Relaxed surfaces of SrCrO4 (P21/c)

Miller indices refer to the conventional cell with roughly a = 6.7 Å, b = 7.4 Å, c = 8.6 Å, beta = 126.8°. A slab's termination, or an adsorbate's site, needn't be the most stable one. Unless it was free, the lattice is the bulk crystal's, which may come from another functional.

A (011) slab (12 Cr, 48 O and 12 Sr atoms), relaxed in r2SCAN:
72
Lattice="6.7339 0 0 1.6136 10.1141 0 0 0 31.5299" pbc="T T F"
O 4.543 2.249 7.701
O 6.587 3.883 8.46
Sr 2.271 2.477 8.932
Cr 5.595 2.645 8.872
O 6.61 1.391 9.28
O 4.214 6.325 9.341
O 2.616 0.086 9.678
O 2.086 4.768 9.846
O 4.647 3.117 10.134
O 6.248 8.436 10.223
Sr 6.473 5.827 10.358
Cr 3.075 5.95 10.422
O 2.063 7.209 10.73
Cr 5.205 9.543 10.83
Sr 1.816 9.708 11.068
O 2.046 2.312 11.387
O 4.542 0.571 11.52
O 3.847 5.469 11.808
O 4.186 8.891 11.947
O 6.726 3.932 12.095
Cr 1.035 2.767 12.587
Sr 4.364 2.922 12.64
O 6.332 6.799 12.719
O 6.868 1.454 13.026
O 1.463 8.645 13.415
O 2.011 3.289 13.782
Sr 3.951 7.192 13.826
Cr 7.28 7.367 13.918
O 4.133 1.129 14.495
O 1.59 6.221 14.453
O 4.368 4.736 14.655
O 3.735 9.494 14.971
O 6.264 7.867 15.098
Sr 6.48 0.424 15.394
O 6.281 3.017 15.378
Cr 3.08 0.538 15.608
Cr 5.267 4.173 15.922
Sr 1.868 4.287 16.136
O 2.066 1.694 16.152
O 3.697 6.958 16.432
O 6.226 5.331 16.558
O 5.593 10.09 16.875
O 4.214 3.583 17.035
O 1.637 8.605 17.077
Cr 2.681 7.458 17.612
O 6.337 1.422 17.748
Sr 6.01 7.634 17.704
O 1.764 6.181 18.115
O 1.479 3.257 18.504
O 3.629 8.027 18.81
Sr 3.983 1.789 18.89
Cr 0.578 1.944 18.942
O 1.622 0.78 19.435
O 5.775 5.935 19.583
O 6.114 9.357 19.722
O 3.805 4.14 20.009
O 6.301 2.4 20.143
Sr 1.411 5.118 20.462
Cr 4.756 5.282 20.7
O 7.898 7.617 20.8
Cr 6.886 8.876 21.108
Sr 3.488 8.998 21.172
O 3.713 6.39 21.307
O 3.701 1.595 21.396
O 7.875 10.058 21.684
O 5.731 4.626 21.852
O 1.738 3.321 22.249
O 5.747 8.501 22.189
Sr 6.076 2.235 22.598
Cr 2.752 2.067 22.658
O 1.76 0.829 23.07
O 3.805 2.462 23.829

A (001) slab (8 Cr, 32 O and 8 Sr atoms), relaxed in r2SCAN:
48
Lattice="6.7339 0 0 0 7.392 0 0 0 28.8774" pbc="T T F"
O 4.802 0.983 7.72
O 4.714 5.237 8.341
O 2.74 2.581 8.47
Cr 3.659 1.268 8.83
O 2.57 0.014 9.005
Sr 0.233 1.22 9.192
O 0.04 3.705 9.15
Sr 2.417 4.901 9.511
Cr 5.722 4.914 9.546
O 6.669 6.221 9.941
O 4.53 1.526 10.208
O 4.782 4.53 10.843
O 2.135 3.033 11.254
O 0.227 1.23 11.786
O 2.114 5.841 11.83
Cr 1.118 2.488 12.405
Sr 4.441 2.538 12.535
O 4.152 7.366 12.744
Sr 6.474 6.225 12.822
O 0.059 3.653 12.862
Cr 3.073 6.186 13.112
O 2.077 2.017 13.634
O 3.941 4.876 13.605
O 2.059 6.625 14.311
O 6.288 0.767 14.566
O 6.271 5.375 15.244
O 4.406 2.516 15.273
Cr 5.274 1.206 15.766
O 1.555 3.739 16.015
O 4.195 0.026 16.134
Sr 1.874 1.167 16.055
Sr 3.906 4.854 16.343
Cr 0.495 4.904 16.472
O 6.233 1.551 17.047
O 1.386 6.162 17.091
O 6.212 4.359 17.623
O 3.566 2.862 18.035
O 3.818 5.866 18.67
O 1.678 1.171 18.937
Cr 2.625 2.478 19.331
Sr 5.931 2.491 19.366
O 1.573 3.687 19.727
Sr 1.38 6.172 19.685
O 5.777 7.378 19.873
Cr 4.688 6.124 20.047
O 5.608 4.811 20.407
O 3.634 2.155 20.536
O 3.546 6.409 21.158

A (010) slab (8 Cr, 32 O and 8 Sr atoms), relaxed in r2SCAN:
48
Lattice="6.7339 0 0 1.6136 6.9032 0 0 0 30.116" pbc="T T F"
O 6.292 1.546 7.773
O 3.298 6.902 8.472
Cr 0.72 1.261 8.874
Sr 4.059 1.353 8.971
O 1.722 2.555 9.1
O 4.199 3.917 9.106
O 6.157 5.828 9.32
Cr 5.215 4.721 10.109
Sr 1.871 4.988 10.13
O 6.662 0.816 10.258
O 6.27 3.684 10.784
O 4.255 5.414 11.256
O 4.064 1.543 11.445
O 2.097 3.28 12.048
O 1.401 5.996 12.506
Sr 6.397 1.857 12.571
Cr 3.03 2.071 12.609
O 2.018 0.881 13.079
O 6.279 4.271 13.503
Cr 7.259 5.534 13.822
O 3.951 2.64 13.855
Sr 3.935 5.357 13.864
O 6.267 6.768 14.247
O 1.61 5.164 14.997
O 6.738 1.74 15.119
O 2.08 0.135 15.869
Cr 1.088 1.37 16.294
Sr 4.412 1.546 16.252
O 4.396 4.263 16.261
O 2.069 2.632 16.613
O 6.329 6.022 17.037
Cr 5.317 4.832 17.506
Sr 1.95 5.046 17.545
O 0.213 0.907 17.61
O 6.25 3.623 18.068
O 4.283 5.361 18.671
O 4.092 1.489 18.86
O 2.078 3.219 19.332
O 1.686 6.087 19.858
Sr 6.476 1.916 19.986
Cr 3.132 2.182 20.007
O 2.191 1.076 20.796
O 4.149 2.986 21.01
O 6.626 4.348 21.016
Sr 4.288 5.55 21.145
Cr 7.627 5.642 21.242
O 5.05 0.001 21.644
O 2.056 5.357 22.343

A (021) slab (16 Cr, 64 O and 16 Sr atoms), relaxed in r2SCAN:
96
Lattice="6.7339 0 0 3.2272 15.6607 0 0 0 28.803" pbc="T T F"
O 5.84 14.266 7.831
O 6.15 6.527 8.41
O 1.782 1.37 8.563
O 8.203 8.314 8.622
O 5.888 10.821 8.701
O 6.519 3.164 8.836
O 4.682 0.026 8.905
O 8.001 13.072 8.936
Cr 6.944 14.328 9.003
Sr 3.644 14.645 9.271
Cr 7.211 7.262 9.396
Sr 3.889 7.142 9.528
Cr 0.922 2.284 9.593
O 3.72 9.584 9.706
Sr 4.334 2.313 9.762
Sr 8.135 10.692 9.843
O 3.861 12.194 9.826
Cr 4.78 10.839 9.872
O 1.502 6.21 10.17
O 2.011 3.199 10.433
O 6.054 14.32 10.4
O 6.262 8.086 10.463
O 6.817 1.22 10.565
O 4.301 4.936 10.848
O 5.587 10.776 11.317
O 7.972 12.336 11.762
O 3.106 14.308 11.753
O 3.671 7.581 11.948
O 4.085 1.329 11.989
O 6.168 3.5 12.107
O 8.395 9.4 12.074
Cr 5.182 4.792 12.249
Sr 1.78 4.921 12.356
O 6.163 6.068 12.517
Sr 5.606 13.085 12.61
Cr 8.928 13.288 12.672
Cr 2.681 8.446 12.93
Sr 6.028 8.639 12.923
Sr 6.42 1.066 13.077
O 5.28 15.581 13.079
Cr 3.012 1.225 13.234
O 2.003 2.503 13.278
O 4.116 4.59 13.48
O 3.251 12.383 13.54
O 7.921 14.174 13.613
O 1.747 7.4 13.789
O 3.678 9.327 13.877
O 6.061 10.999 14.179
O 3.9 1.172 14.624
O 6.283 2.845 14.926
O 1.48 4.772 15.014
O 5.267 13.658 15.19
O 5.845 7.581 15.323
O 3.203 15.45 15.263
O 7.958 9.669 15.525
Cr 6.949 10.947 15.569
Sr 3.541 11.105 15.726
O 7.908 12.251 15.724
Sr 3.933 3.532 15.88
Cr 7.28 3.726 15.873
Cr 4.26 14.545 16.131
Sr 7.582 14.747 16.193
O 3.798 6.103 16.286
Sr 8.181 7.25 16.447
Cr 4.779 7.38 16.554
O 1.566 2.772 16.729
O 3.793 8.672 16.696
O 5.876 10.842 16.814
O 6.29 4.59 16.855
O 3.348 13.524 17.05
O 5.216 15.496 17.041
O 4.374 1.395 17.486
O 5.66 7.236 17.955
O 3.144 10.951 18.238
O 3.699 4.086 18.34
O 7.95 8.972 18.37
O 7.135 13.512 18.403
O 1.725 5.962 18.633
Cr 5.181 1.333 18.931
Sr 1.826 1.48 18.96
Sr 5.628 9.858 19.041
O 9.327 15.638 18.977
O 6.241 2.588 19.097
Cr 2.305 9.887 19.21
Sr 6.072 5.029 19.275
Cr 2.75 4.91 19.407
Sr 2.811 13.187 19.532
Cr 6.244 13.504 19.8
O 5.279 12.145 19.898
O 5.187 14.76 19.867
O 3.442 9.007 19.967
O 4.073 1.35 20.102
O 1.758 3.857 20.181
O 8.179 10.802 20.24
O 3.811 5.644 20.393
O 7.349 13.566 20.972
